Relaxed structures: LiAgCuTe2

In LiAgCuTe2, every Cu atom was replaced by Mg, Fe or Ni. Each began in the structure of LiAgCuTe2, and the atoms and the lattice relaxed within its symmetry.

LiAgCuTe2 (C2/m), unstable to distortion according to a learned potential, relaxed in PBEsol (VASP):
{"group": "C2/m", "cell": {"a": 8.129, "b": 7.175, "c": 5.345, "beta": 125.77}, "sites": [["Ag", "2b", 0, 0.5, 0], ["Cu", "2d", 0, 0.5, 0.5], ["Li", "2c", 0, 0, 0.5], ["Te", "4f", 0.25, 0.25, 0.5]]}
